Relaxed surfaces of AgTi3Se6 (P-31m)

Miller indices refer to the conventional cell with roughly a = 6.2 Å, c = 6.8 Å. A slab's termination, or an adsorbate's site, needn't be the most stable one. Unless it was free, the lattice is the bulk crystal's, which may come from another functional.

A (0001) slab (4 Ag, 24 Se and 12 Ti atoms), relaxed in r2SCAN:
40
Lattice="6.2378 0 0 0 10.8042 0 0 0 28.0103" pbc="T T F"
Ag 6.219 0 7.694
Se 2.158 0 9.156
Se 5.166 1.89 9.165
Se 2.081 3.627 9.172
Se 5.203 5.402 9.18
Se 2.081 7.178 9.172
Se 5.166 8.914 9.165
Ti 6.214 0 10.71
Ti 3.085 1.848 10.686
Ti 0.04 3.646 10.685
Ti 3.149 5.402 10.696
Ti 0.04 7.158 10.685
Ti 3.085 8.957 10.686
Se 4.11 0 12.171
Se 1.046 1.827 12.2
Se 4.191 3.566 12.205
Se 1.022 5.402 12.234
Se 4.191 7.238 12.205
Se 1.046 8.977 12.2
Ag 6.19 0 14.001
Ag 3.167 5.402 14.01
Se 2.097 0 15.777
Se 5.166 1.836 15.806
Se 2.072 3.575 15.811
Se 5.247 5.402 15.84
Se 2.072 7.229 15.811
Se 5.166 8.968 15.806
Ti 6.207 0 17.315
Ti 3.078 1.756 17.326
Ti 0.034 3.555 17.326
Ti 3.144 5.402 17.302
Ti 0.034 7.249 17.326
Ti 3.078 9.048 17.326
Se 4.154 0 18.831
Se 1.038 1.776 18.839
Se 4.191 3.512 18.846
Se 4.191 7.292 18.846
Se 1.038 9.029 18.839
Se 0.962 5.402 18.856
Ag 3.138 5.402 20.317

A (0001) slab (2 Ag, 12 Se and 6 Ti atoms, net moment 1.2 μB), relaxed in r2SCAN with the first 10 atoms held:
20
Lattice="6.2378 0 0 -3.1189 5.4021 0 0 0 26.1992" pbc="T T F"
Ti 0 0 10.678
Ti 3.119 1.801 10.678
Ti 0 3.601 10.678
Se 4.126 0 12.194
Se 1.056 1.829 12.194
Se -2.063 3.573 12.194
Ag 0 0 14.005
Se 2.112 0 15.816
Se -1.056 1.829 15.816
Se 2.063 3.573 15.816
Ag 0 0 7.67
Se 2.167 0 9.128
Se -1.084 1.877 9.128
Se 2.035 3.525 9.128
Ti 0 0 17.334
Ti 3.119 1.801 17.356
Ti 0 3.601 17.356
Se 4.163 0 18.835
Se 1.037 1.797 18.835
Se -2.081 3.605 18.835

A (2-1-11) slab (8 Ag, 48 Se and 24 Ti atoms, net moment 0.4 μB), relaxed in r2SCAN:
80
Lattice="10.8042 0 0 0 14.6994 0 0 0 25.9966" pbc="T T F"
Se 0 6.025 7.825
Se 1.783 13.067 8.146
Se 9.021 13.067 8.146
Se 3.619 5.663 8.202
Se 7.185 5.663 8.202
Se 5.402 13.061 8.24
Se 1.8 1.684 9.032
Se 5.402 1.671 9.009
Se 9.005 1.684 9.032
Ag 0 3.781 8.951
Ti 1.886 7.229 9.032
Ti 8.918 7.229 9.032
Se 0 9.033 9.027
Ti 0 14.527 9.045
Ti 3.618 14.529 9.033
Ti 7.187 14.529 9.033
Ti 5.402 7.19 9.077
Se 3.613 9.036 9.059
Se 7.191 9.036 9.059
Ag 0 11.608 9.643
Ag 5.402 4.25 9.736
Se 1.854 6.777 11.382
Se 8.951 6.777 11.382
Se 0 14.137 11.443
Se 3.539 14.131 11.392
Se 7.265 14.131 11.392
Se 5.402 6.786 11.466
Ti 1.78 1.345 11.673
Ti 9.024 1.345 11.673
Ti 5.402 1.362 11.703
Ti 0 8.717 11.651
Ti 3.618 8.702 11.681
Ti 7.186 8.702 11.681
Se 3.577 3.143 11.83
Se 7.227 3.143 11.83
Se 0 3.158 11.773
Se 1.827 10.506 11.837
Se 5.402 10.472 11.78
Se 8.977 10.506 11.837
Ag 0 5.692 13.038
Ag 5.402 12.978 12.959
Se 1.825 0.828 14.167
Se 5.402 0.812 14.224
Se 8.979 0.828 14.167
Se 0 8.198 14.217
Se 3.575 8.164 14.159
Se 7.229 8.164 14.159
Ti 0 2.609 14.293
Ti 3.622 2.626 14.324
Ti 7.182 2.626 14.324
Ti 1.784 9.968 14.315
Ti 5.402 9.953 14.346
Ti 9.02 9.968 14.315
Se 0 11.884 14.531
Se 1.863 4.539 14.605
Se 5.402 4.533 14.553
Se 8.941 4.539 14.605
Se 3.548 11.893 14.614
Se 7.256 11.893 14.614
Ag 0 14.42 16.26
Ag 5.402 7.062 16.353
Se 1.789 9.634 16.938
Se 9.015 9.634 16.938
Ti 0 11.48 16.92
Ag 5.402 0.189 17.046
Se 0 2.3 16.988
Se 3.602 2.286 16.965
Se 7.202 2.286 16.965
Ti 1.784 4.142 16.964
Ti 5.402 4.143 16.951
Ti 9.02 4.142 16.964
Se 5.402 9.637 16.969
Ti 3.516 11.441 16.965
Ti 7.288 11.441 16.965
Se 0 5.609 17.756
Se 1.783 13.007 17.795
Se 9.021 13.007 17.795
Se 3.619 5.603 17.851
Se 7.185 5.603 17.851
Se 5.402 12.645 18.172

A (10-12) slab (8 Ag, 48 Se and 24 Ti atoms), relaxed in r2SCAN:
80
Lattice="6.2378 0 0 0 25.3789 0 0 0 25.782" pbc="T T F"
Se 3.784 3.269 7.018
Se 3.784 15.958 7.018
Se 1.953 12.084 7.418
Se 1.953 24.773 7.418
Ti 2.713 1.587 8.177
Ti 2.713 14.277 8.177
Se 5.183 10.494 8.275
Se 5.183 23.183 8.275
Se 0.632 2.417 8.98
Ti 0.048 12.593 9.046
Se 0.632 15.107 8.98
Ti 0.048 25.282 9.046
Ag 2.857 4.408 9.088
Ag 2.857 17.097 9.088
Se 2.059 8.838 9.188
Se 2.059 21.527 9.188
Ti 3.139 11.071 9.623
Ti 3.139 23.761 9.623
Se 4.072 0.795 10.065
Se 5.146 7.253 10.107
Se 4.072 13.484 10.065
Se 5.146 19.942 10.107
Ti 6.206 9.523 10.492
Ti 6.206 22.212 10.492
Se 2.089 5.735 11.146
Se 1.06 11.843 11.079
Se 2.089 18.425 11.146
Se 1.06 24.533 11.079
Ti 3.083 8.069 11.426
Ti 3.083 20.759 11.426
Ag 0.123 1.773 11.521
Ag 0.123 14.462 11.521
Se 4.149 10.41 11.807
Se 4.149 23.1 11.807
Se 5.177 4.241 12.09
Se 5.177 16.93 12.09
Ti 6.173 6.578 12.315
Ti 6.173 19.267 12.315
Se 0.964 8.85 12.729
Se 0.964 21.54 12.729
Se 2.155 2.73 13.053
Se 2.155 15.42 13.053
Ti 3.184 5.003 13.467
Ti 3.184 17.692 13.467
Se 4.18 7.34 13.692
Se 4.18 20.029 13.692
Se 5.207 1.17 13.975
Se 5.207 13.859 13.975
Ag 2.996 9.808 14.261
Ag 2.996 22.497 14.261
Ti 0.036 3.511 14.356
Ti 0.036 16.2 14.356
Se 1.03 5.845 14.636
Se 1.03 18.535 14.636
Se 2.059 12.426 14.703
Se 2.059 25.116 14.703
Ti 3.15 2.058 15.29
Ti 3.15 14.747 15.29
Se 4.211 4.328 15.674
Se 5.284 10.785 15.717
Se 4.211 17.017 15.674
Se 5.284 23.475 15.717
Ti 6.218 0.509 16.159
Ti 6.218 13.199 16.159
Se 1.06 2.743 16.594
Se 1.06 15.432 16.594
Ag 0.262 7.172 16.694
Ti 3.071 11.677 16.736
Ag 0.262 19.862 16.694
Ti 3.071 24.366 16.736
Se 2.487 9.163 16.802
Se 2.487 21.852 16.802
Se 4.174 1.087 17.507
Se 4.174 13.776 17.507
Ti 0.406 9.993 17.605
Ti 0.406 22.682 17.605
Se 1.166 12.186 18.364
Se 1.166 24.875 18.364
Se 5.573 8.311 18.764
Se 5.573 21.001 18.764

A (11-20) slab (8 Ag, 48 Se and 24 Ti atoms), relaxed in r2SCAN:
80
Lattice="10.8042 0 0 0 13.3103 0 0 0 26.169" pbc="T T F"
Se 5.402 5.342 7.184
Se 5.402 11.998 7.184
Se 1.761 5.145 7.267
Se 9.044 5.145 7.267
Se 1.761 11.8 7.267
Se 9.044 11.8 7.267
Ag 0 3.268 8.452
Ti 3.587 6.255 8.549
Ti 7.218 6.255 8.549
Ag 0 9.923 8.452
Ti 3.587 12.91 8.549
Ti 7.218 12.91 8.549
Ti 0 6.244 8.629
Ti 0 12.899 8.629
Se 1.803 1.319 9.309
Se 5.402 1.308 9.259
Se 9.002 1.319 9.309
Se 1.803 7.974 9.309
Se 5.402 7.963 9.259
Se 9.002 7.974 9.309
Se 3.556 4.974 10.581
Se 7.248 4.974 10.581
Se 3.556 11.629 10.581
Se 7.248 11.629 10.581
Se 0 4.962 10.695
Se 0 11.617 10.695
Ag 5.402 3.117 11.273
Ag 5.402 9.772 11.273
Ti 5.402 6.617 11.547
Ti 5.402 13.272 11.547
Ti 1.77 6.638 11.626
Ti 9.034 6.638 11.626
Ti 1.77 13.293 11.626
Ti 9.034 13.293 11.626
Se 0 1.546 12.486
Se 3.555 1.524 12.524
Se 7.249 1.524 12.524
Se 0 8.201 12.486
Se 3.555 8.179 12.524
Se 7.249 8.179 12.524
Se 1.847 5.131 13.645
Se 8.958 5.131 13.645
Se 1.847 11.786 13.645
Se 8.958 11.786 13.645
Se 5.402 5.109 13.683
Se 5.402 11.765 13.683
Ti 3.632 0.017 14.543
Ti 7.172 0.017 14.543
Ti 3.632 6.672 14.543
Ti 7.172 6.672 14.543
Ti 0 0.038 14.622
Ti 0 6.693 14.622
Ag 0 3.538 14.896
Ag 0 10.193 14.896
Se 5.402 1.693 15.474
Se 5.402 8.348 15.474
Se 1.846 1.681 15.588
Se 8.959 1.681 15.588
Se 1.846 8.336 15.588
Se 8.959 8.336 15.588
Se 0 5.347 16.91
Se 3.599 5.336 16.86
Se 7.205 5.336 16.86
Se 0 12.002 16.91
Se 3.599 11.992 16.86
Se 7.205 11.992 16.86
Ti 5.402 0.411 17.54
Ti 5.402 7.066 17.54
Ti 1.816 0.4 17.62
Ti 8.989 0.4 17.62
Ti 1.816 7.056 17.62
Ti 8.989 7.056 17.62
Ag 5.402 3.387 17.717
Ag 5.402 10.042 17.717
Se 3.642 1.51 18.902
Se 7.163 1.51 18.902
Se 3.642 8.165 18.902
Se 7.163 8.165 18.902
Se 0 1.313 18.985
Se 0 7.968 18.985
